Relaxed structures from a DFT study of a free-standing 0.76 nm thick (111) film of RuSi (Pm-3m); 9 atomic layers, both faces Si-terminated

They can include metastable forms, forms that only their symmetry keeps from distorting, and reference structures, such as a clean host or a free molecule. Many lattices were held, and may come from another functional.

A film (4 Ru and 5 Si atoms), relaxed in PBEsol:
9
Lattice="4.1235 0 0 2.0618 3.5711 0 0 0 21.7" pbc="T T F"
Si 2.062 1.19 7.601
Ru 4.124 2.381 8.419
Si 0 0 9.014
Ru 2.062 1.19 10.055
Si 4.124 2.381 10.85
Ru 0 0 11.645
Si 2.062 1.19 12.686
Ru 4.124 2.381 13.281
Si 0 0 14.099

A film (4 Ru and 5 Si atoms), relaxed in r2SCAN:
9
Lattice="4.1235 0 0 2.0618 3.5711 0 0 0 21.7" pbc="T T F"
Si 2.062 1.19 7.588
Ru 4.124 2.381 8.417
Si 0 0 9.01
Ru 2.062 1.19 10.041
Si 4.124 2.381 10.85
Ru 0 0 11.659
Si 2.062 1.19 12.69
Ru 4.124 2.381 13.283
Si 0 0 14.112
